Relaxed structures: amorphous Si53Y30La17 oxide

A learned potential made each cell by melting and quenching, and DFT then relaxed it at 0 K.

A cell of the glass, with its volume free (La6O62Si19Y10), relaxed in r2SCAN+rVV10:
97
Lattice="10.9969 0 0 0 10.9969 0 0 0 10.9969" pbc="T T T"
Y 3.496 0.966 0.005
O 5.81 0.693 0.054
Si 10.241 8.07 0.092
O 5.402 8.181 0.448
O 0.637 8.948 0.407
Y 7.239 9.955 0.358
Y 0.292 2.747 0.551
O 10.451 4.865 0.568
O 10.352 0.634 0.815
O 2.805 5.808 1.167
O 3.529 10.048 1.228
O 3.857 2.64 1.508
O 9.92 7.299 1.481
Y 5.237 4.353 1.592
O 1.848 1.104 1.697
O 9.196 2.709 1.858
Si 10.051 5.719 1.895
Si 5.927 7.881 1.947
Si 9.433 1.087 2.091
O 7.314 8.671 2.147
O 8.127 0.187 2.157
Si 2.571 2.33 2.441
O 8.567 5.194 2.364
O 5.814 6.352 2.443
O 2.423 8.108 2.393
O 1.471 3.523 2.48
O 6.707 3.318 2.674
Si 3.516 9.294 2.69
La 0.644 10.024 2.723
Si 8.235 3.681 2.849
O 4.968 8.69 3.077
O 0.046 5.589 3.181
Y 2.209 5.921 3.302
O 10.452 1.032 3.37
O 4.148 4.541 3.705
O 2.918 10.256 3.831
O 2.964 2.08 4.009
Y 7.653 10.066 4.097
O 9.944 9.264 4.199
O 8.758 3.369 4.351
O 6.123 0.615 4.516
La 0.078 3.209 4.548
Si 3.535 3.487 4.815
Y 5.603 6.638 4.771
O 3.404 7.146 4.881
O 6.962 8.269 5.125
O 1.053 8.154 5.236
Y 4.178 0.373 5.345
O 2.156 4.237 5.253
Si 10.577 8.822 5.637
O 8.701 0.473 5.801
La 6.992 2.429 5.81
O 4.506 2.695 5.82
O 6.684 4.897 5.75
Si 2.484 7.864 5.983
O 0.022 10.234 6.405
O 0.065 1.879 6.483
Si 10.102 0.568 6.591
O 9.671 7.977 6.622
O 3.108 9.224 6.642
O 5.588 10.327 6.835
O 5.57 6.757 7.08
O 2.239 6.859 7.208
O 2.669 0.652 7.254
Si 6.459 5.405 7.286
La 7.49 8.279 7.332
O 8.436 2.935 7.758
O 0.765 4.695 7.854
Si 2.813 10.205 7.946
O 5.778 4.168 8.067
O 3.291 4.425 8.112
Si 2.114 5.545 8.082
O 7.792 5.933 8.067
O 9.691 0.551 8.256
Y 1.8 2.522 8.291
Si 5.663 10.655 8.384
O 6.129 1.236 8.518
Si 9.101 2.005 8.854
La 9.772 5.16 9.036
O 1.767 9.5 8.951
O 4.128 10.33 9.029
Si 4.66 3.792 9.179
O 6.732 9.724 9.154
O 3.882 2.369 9.29
O 10.372 2.771 9.5
O 2.165 6.187 9.643
O 10.378 7.161 9.794
Y 0.027 10.561 9.895
O 1.494 1.117 9.965
O 8.124 1.561 10.114
Si 6.493 1.76 10.05
O 6.01 3.266 10.361
O 4.287 4.889 10.405
O 1.877 3.734 10.477
O 9.21 9.278 10.712
Si 2.678 5.068 10.754
La 2.981 8.227 10.829

A cell of the glass, with its volume free (La6O65Si19Y12), relaxed in r2SCAN+rVV10:
102
Lattice="11.2392 0 0 0 11.2392 0 0 0 11.2392" pbc="T T T"
Y 7.871 3.481 0.003
Si 6.558 8.573 0.071
O 0.34 6.506 0.223
O 0.257 3.86 0.588
O 4.17 4.826 0.644
O 7.469 7.28 0.693
Si 10.827 2.374 0.791
Si 10.699 5.276 0.792
O 2.988 9.291 0.812
O 0.359 9.591 0.941
O 5.429 1.658 1.172
Y 3.696 7.08 1.173
O 6.125 9.618 1.23
O 2.494 0.826 1.301
O 9.307 2.535 1.307
O 9.221 10.521 1.411
O 6.782 4.709 1.506
Y 4.273 10.94 1.52
Si 6.924 6.255 1.88
Si 10.415 9.605 2.052
O 0.262 1.772 2.161
Y 4.91 3.489 2.329
O 10.482 5.516 2.417
O 2.193 6.429 2.381
O 5.564 6.939 2.431
O 9.93 8.088 2.413
Si 1.886 1.637 2.523
O 2.613 3.088 2.669
Y 9.189 1.086 3.009
O 8.011 6.517 3.114
Si 9.658 6.7 3.222
O 7.468 2.466 3.336
O 4.267 9.881 3.436
La 6.601 8.971 3.494
O 10.693 10.348 3.456
Y 1.866 4.913 3.66
O 5.019 1.666 3.865
O 1.994 0.916 3.974
O 7.337 0.011 4.097
O 4.29 4.663 4.206
Si 6.593 1.524 4.288
O 10.413 1.54 4.773
O 9.932 6.662 4.795
Si 3.918 9.729 5.01
O 4.134 8.134 5.23
Y 0.512 11.012 5.194
O 0.422 3.972 5.343
O 2.041 6.392 5.309
O 7.256 8.675 5.589
Si 4.965 4.727 5.676
O 2.507 10.142 5.71
La 3.556 1.465 5.757
O 4.997 10.644 5.781
O 6.731 1.698 5.902
Si 11.019 2.576 5.887
O 6.566 4.867 5.887
Si 3.252 7.076 6.083
Y 7.925 6.699 6.259
O 4.449 3.439 6.548
O 4.41 6.031 6.53
Y 7.127 10.758 6.497
O 0.965 1.651 6.623
La 0.14 6.124 6.696
O 9.697 2.813 6.843
O 0.224 9.835 7.118
O 9.595 7.973 7.295
O 2.735 7.634 7.507
O 9.283 5.3 7.587
O 8.976 10.65 7.707
La 6.456 3.118 7.842
Si 10.053 9.441 7.846
O 3.356 0.568 8.108
Si 9.735 3.815 8.146
Y 2.219 9.682 8.144
O 6.051 0.578 8.17
O 7.064 6.972 8.242
O 0.022 3.793 8.626
O 4.492 9.545 8.554
Y 4.984 7.209 8.661
Si 4.719 11.134 8.766
O 0.236 6.573 8.911
O 8.53 3.363 9.135
La 1.441 1.949 9.213
O 4.884 5.118 9.244
O 10.233 9.245 9.461
La 8.965 7.117 9.588
O 2.95 3.353 9.934
O 5.928 2.84 10.135
Si 1.228 6.779 10.124
O 1.652 8.356 10.124
O 1.703 10.794 10.065
O 2.688 6.056 10.243
Si 3.749 4.68 10.313
O 7.612 9.194 10.262
O 4.852 0.254 10.391
Y 9.087 10.905 10.438
O 10.824 1.426 10.731
O 5.248 7.811 10.74
O 7.499 1.049 10.899
Si 5.924 1.415 10.889
O 9.298 5.241 11.235
Si 1.658 9.642 11.199

A cell of the glass, with its volume free (La6O62Si19Y10), relaxed in r2SCAN+rVV10:
97
Lattice="11.1187 0 0 0 11.1187 0 0 0 11.1187" pbc="T T T"
O 4.28 2.505 0.084
O 4.223 10.828 0.104
O 9.349 0.018 0.322
O 7.434 2.028 0.519
La 10.731 7.223 0.454
O 6.838 10.524 0.532
O 2.068 1.086 0.551
O 8.298 5.036 0.552
Y 6.313 3.85 0.723
Y 3.204 4.691 0.697
O 0.759 5.168 0.655
O 5.001 8.56 0.732
Si 7.946 0.576 0.933
O 5.574 5.947 0.886
Si 5.383 10.137 1.108
Si 5.076 7.189 1.698
O 1.942 3.265 2.017
Si 8.806 4.801 2.03
O 3.464 6.851 1.954
Si 2.047 1.672 2.11
O 9.998 3.725 2.247
O 0.964 6.956 2.403
O 4.576 4.022 2.493
O 2.453 9.261 2.488
O 8.161 0.538 2.568
O 3.492 1.092 2.648
O 9.555 6.23 2.574
O 5.382 10.289 2.689
O 0.795 0.954 2.824
Si 2.323 7.676 2.818
O 7.578 4.384 3.018
Y 0.619 4.799 3.12
O 5.73 7.508 3.155
O 10.328 8.65 3.362
La 9.612 2.014 3.743
Si 3.829 4.118 3.923
Si 9.912 7.18 3.929
La 8.158 9.778 3.902
Y 0.943 10.148 3.948
O 2.556 5.123 3.962
Si 3.927 1.242 4.211
Y 4.467 9.108 4.299
O 2.647 7.763 4.426
O 3.266 2.689 4.536
O 10.164 11.06 4.562
O 5.48 1.42 4.746
O 8.501 7.406 4.709
La 6.755 5.739 4.753
O 0.21 3.373 4.894
O 10.925 6.322 4.852
O 3.289 11.044 4.974
O 4.725 4.828 5.095
O 6.205 9.831 5.298
Y 2.957 6.139 6.009
O 8.928 2.068 6.066
O 1.059 9.849 6.208
O 8.447 4.807 6.318
O 4.797 7.656 6.294
O 8.457 10.152 6.308
Si 5.677 1.746 6.351
Si 0.848 3.078 6.352
O 1.13 1.495 6.643
O 6.535 3.109 6.573
Y 10.244 0.08 6.721
O 2.055 4.081 6.747
Si 6.922 10.199 6.694
Si 8.155 3.284 6.824
O 4.229 1.834 7.043
O 6.456 0.563 7.141
La 10.311 6.199 7.197
Y 2.778 0.061 7.293
O 1.484 7.343 7.262
Si 0.842 8.805 7.488
O 10.846 3.525 7.554
O 10.373 8.59 7.69
Si 5.152 8.29 7.76
O 6.56 9.103 7.803
O 3.849 5.5 7.913
O 3.955 9.303 8.232
O 8.482 3.181 8.442
Y 3.461 3.398 8.43
O 10.23 1.128 8.691
O 1.438 9.817 8.663
Si 10.016 2.726 8.755
O 5.451 7.209 8.959
O 2.979 1.085 9.302
Si 4.413 6.02 9.331
O 10.939 5.791 9.495
O 1.988 3.998 9.912
O 4.864 4.593 9.981
O 10.617 3.227 10.181
Si 0.506 4.532 10.287
O 3.251 6.667 10.293
Y 3.006 8.826 10.294
La 0.193 0.018 10.531
Si 3.512 1.168 10.829
O 0.943 8.924 11.081

A cell of the glass, with its volume free (La7O65Si19Y11), relaxed in r2SCAN+rVV10:
102
Lattice="11.1253 0 0 0 11.1253 0 0 0 11.1253" pbc="T T T"
Y 7.867 6.353 0.057
Y 2.628 1.95 0.2
O 9.629 2.11 0.347
O 0.988 7.94 0.336
O 9.871 9.511 0.461
O 5.79 6.067 0.605
O 0.9 0.712 0.845
O 4.843 2.661 0.771
O 9.806 4.881 0.807
O 7.168 9.079 0.905
O 5.871 0.297 1.019
O 1.776 3.766 1.079
O 3.775 7.658 1.548
Si 8.643 9.069 1.581
Si 5.731 1.723 1.74
Si 4.745 6.385 1.735
O 8.926 7.469 1.752
O 7.235 2.38 1.968
Y 5.119 9.529 1.978
O 1.243 6.009 2.075
Si 2.176 4.698 2.327
O 3.786 5.166 2.339
Y 1.837 8.227 2.385
La 10.425 1.358 2.484
O 2.948 10.262 2.469
O 8.85 10.165 2.74
O 7.231 4.936 2.78
Si 7.726 3.4 3.132
O 5.574 6.893 3.108
O 1.634 1.507 3.23
O 5.103 1.568 3.231
La 10.039 5.866 3.173
O 9.319 3.505 3.276
Si 2.123 11.124 3.567
O 0 7.93 3.652
O 1.995 4.18 3.844
O 0.629 10.336 3.751
Si 6.778 6.11 3.875
O 5.933 9.659 3.996
O 9.096 1.182 4.436
O 8.143 6.707 4.408
O 6.92 3.016 4.512
O 2.96 8.14 4.476
Si 10.968 9.18 4.647
Si 5.534 2.099 4.743
Y 7.783 10.533 4.723
O 2.854 0.148 4.995
La 3.785 5.357 4.988
O 4.308 3.056 5.206
O 6.083 5.478 5.207
Y 2.06 2.351 5.287
O 9.572 9.38 5.401
O 5.936 0.814 5.618
O 10.203 5.636 5.64
O 1.635 6.382 5.69
Si 9.57 1.675 5.911
Si 2.133 7.931 5.854
La 4.575 9.929 5.929
O 0.791 8.869 5.995
O 0.054 1.52 6.076
Y 8.101 4.912 6.269
O 9.192 3.1 6.548
Si 0.43 5.576 6.518
O 1.086 4.107 6.614
O 8.625 0.531 6.735
O 3.103 8.153 7.095
O 2.599 1.923 7.337
O 8.079 6.849 7.381
O 6.452 9.074 7.387
O 3.662 4.931 7.492
La 9.927 8.298 7.662
O 6.447 4.11 7.785
O 5.481 6.658 7.827
O 0.212 6.409 7.886
Si 6.793 7.62 8.012
Y 0.478 2.683 8.139
Si 5.239 5.094 8.055
O 3.636 10.622 8.121
Si 8.573 0.595 8.365
Si 3.085 0.96 8.519
O 9.909 1.423 8.76
O 7.202 1.162 9.03
O 8.805 10.23 8.98
Si 3.079 4.873 9.096
O 1.665 0.9 9.433
O 2.061 3.733 9.546
La 2.79 8.669 9.457
O 0.255 9.299 9.459
O 4.153 1.647 9.55
O 4.679 4.663 9.581
O 7.087 7.758 9.594
O 10.517 3.928 9.721
O 2.534 6.25 9.705
Y 6.068 2.843 9.894
La 6.355 10.108 9.949
O 9.939 7.157 10.182
Y 10.794 0.23 10.343
O 7.877 4.05 10.485
Si 10.772 8.419 10.715
O 4.39 9.441 10.742
Y 0.61 5.482 10.759
Si 9.41 3.621 10.901

A cell of the glass, with its volume free (La5O62Si19Y11), relaxed in r2SCAN+rVV10:
97
Lattice="10.9339 0 0 0 10.9339 0 0 0 10.9339" pbc="T T T"
O 6.283 7.038 0.252
O 7.429 0.429 0.566
O 1.158 2.058 0.632
O 1.998 9.504 0.581
O 3.821 2.648 0.873
O 6.456 3.933 0.93
Si 7.315 8.175 0.885
Si 9.685 6.327 1.029
O 0.378 6.386 1.12
Si 3.246 8.616 1.116
Y 4.759 5.411 1.201
O 8.688 7.542 1.463
O 9.188 4.956 1.681
O 3.163 7.085 1.728
O 6.715 9.144 2.012
O 9.66 1.104 2.099
Si 4.216 2.423 2.427
O 3.639 9.478 2.507
Y 7.536 0.636 2.741
O 5.976 6.263 2.776
O 5.59 1.775 2.913
O 4.175 4.016 3.004
Y 7.482 4.662 2.965
La 0.64 2.023 3.085
Y 1.421 6.459 3.089
O 3.063 1.699 3.277
O 1.228 10.709 3.4
O 10.335 7.285 3.532
Y 5.432 8.24 3.53
O 1.69 4.266 3.697
Si 2.525 9.784 3.755
O 1.784 8.368 4.036
O 8.013 2.733 4.16
Si 3.192 4.252 4.359
Y 10.589 9.475 4.38
O 8.6 10.349 4.35
O 6.055 10.354 4.555
O 3.392 5.884 4.682
O 7.272 8.042 4.815
O 6.337 4.506 4.994
O 8.829 5.555 5.003
Si 9.897 6.751 4.982
O 3.373 10.246 5.017
Y 4.428 1.185 5.08
Si 7.395 9.637 5.189
O 0.238 1.917 5.445
Si 7.125 3.169 5.472
O 3.526 3.297 5.596
O 0.406 6.065 5.576
O 4.92 7.857 5.738
O 9.668 8.059 5.865
O 6.282 1.921 6.1
Si 3.876 6.683 6.062
Y 6.89 6.303 6.251
O 10.755 10.336 6.438
La 10.249 3.878 6.555
O 2.539 7.347 6.687
Si 0.03 0.956 6.756
O 7.949 3.643 6.824
O 7.344 9.83 6.807
O 4.735 5.669 6.975
Si 1.211 6.472 6.991
O 3.965 0.743 7.32
O 9.744 1.692 7.547
Y 5.152 9.679 7.461
O 1.681 5.048 7.634
O 1.344 1.184 7.714
O 8.336 6.608 7.892
O 0.189 7.145 7.998
Y 7.483 1.702 8.083
La 9.471 8.893 8.105
La 3.913 3.977 8.261
Si 2.73 0.666 8.352
O 5.55 7.935 8.584
O 10.013 4.605 8.741
O 2.675 10.078 8.924
Si 8.806 5.632 9.095
O 6.024 10.875 9.133
O 8.532 0.004 9.181
O 5.864 3.088 9.253
O 2.987 1.755 9.548
O 7.46 5.053 9.731
O 0.134 9.843 9.692
Y 0.919 5.84 9.829
O 1.96 7.68 9.785
Si 1.612 9.233 9.919
O 4.384 5.934 9.988
Si 5.118 7.38 10.007
O 8.233 2.614 10.085
Si 7.243 10.546 10.137
Si 6.981 3.616 10.34
O 2.325 4.127 10.29
O 9.576 6.501 10.285
O 7.624 8.973 10.418
La 9.931 1.101 10.778
Si 2.475 2.618 10.849
O 4.377 8.59 10.887

A cell of the glass, with its volume free (La7O65Si19Y11), relaxed in r2SCAN+rVV10:
102
Lattice="11.3412 0 0 0 11.3412 0 0 0 11.3412" pbc="T T T"
Y 8.802 4.854 0.019
La 4.335 5.491 0.271
O 3.344 1.414 0.413
O 9.325 2.644 0.633
O 0.875 2.607 0.797
Si 7.845 2.012 0.97
Si 2.371 2.341 1.337
Si 2.695 8.279 1.335
O 6.732 3.046 1.422
O 4.095 7.504 1.529
La 8.572 9.288 1.464
O 3.343 3.56 1.831
O 10.93 5.457 1.898
O 1.319 7.576 1.854
O 8.283 5.712 2.095
O 10.558 10.592 2.099
O 8.303 1.022 2.23
Y 10.726 1.345 2.28
O 2.826 9.593 2.272
O 6.341 10.596 2.319
O 5.614 5.423 2.365
O 6.848 7.869 2.518
O 1.866 1.351 2.599
Si 9.755 6.201 2.67
O 9.901 7.807 2.679
Si 6.879 6.288 2.82
Y 5.209 3.394 3.14
Y 4.929 9.047 3.09
Si 7.148 0.32 3.192
La 0.617 9.255 3.437
O 6.381 1.489 3.978
Si 2.199 1.791 4.141
Y 0.93 5.307 4.056
O 8.09 10.72 4.146
O 9.813 5.522 4.191
O 3.769 2.089 4.27
O 10.257 0.992 4.435
O 1.174 3.02 4.449
O 7.223 5.867 4.37
O 2.672 6.509 4.365
O 4.186 10.501 4.674
O 5.079 7.596 4.815
O 1.794 0.401 4.921
O 4.637 4.763 4.945
Si 4.11 6.311 5.075
O 11.332 7.547 5.094
Si 9.345 11.203 5.077
Si 8.569 5.788 5.271
O 10.102 9.772 5.364
Si 2.818 10.582 5.517
O 1.962 9.261 5.627
Y 5.132 1.053 5.768
O 8.772 7.331 5.826
Si 10.137 8.218 5.966
O 0.883 5.142 6.162
O 8.511 4.636 6.338
O 8.636 0.363 6.481
O 6.138 10.631 6.644
O 3.931 6.4 6.748
O 2.99 2.485 6.83
Y 0.555 3.123 6.756
O 5.977 2.714 6.851
O 3.342 11.274 6.941
La 1.59 7.224 7.005
Y 4.392 4.144 7.163
La 5.735 8.156 7.28
Si 7.549 10.82 7.372
O 10.574 8.304 7.522
Y 8.091 2.958 7.584
O 8.018 9.344 7.75
O 1.048 1.059 7.826
Si 2.644 1.199 7.755
O 10.16 2.702 7.932
O 7.152 6.718 8.535
O 2.197 9.169 8.595
O 7.418 0.452 8.68
O 1.44 3.772 8.765
La 0.153 10.268 8.842
O 5.161 4.916 9.058
O 0.813 6.477 9.082
O 3.405 1.317 9.169
O 4.543 8.155 9.243
O 7.81 4.246 9.343
Y 8.95 8.035 9.318
Si 6.655 5.432 9.427
Si 1.057 5.007 9.727
Si 3.285 8.996 9.778
O 9.713 0.341 9.934
La 11.142 2.241 10.022
Si 8.144 0.007 10.099
O 10.918 4.687 10.425
O 10.754 8.851 10.359
O 3.781 10.418 10.444
O 1.353 0.244 10.452
Si 2.947 0.466 10.505
O 7.966 9.788 10.522
O 2.113 5.316 10.929
O 6.65 5.764 11.016
O 2.432 8.318 11.047
O 7.392 0.99 11.147
O 9.278 6.929 11.174
Y 0.186 7.038 11.331
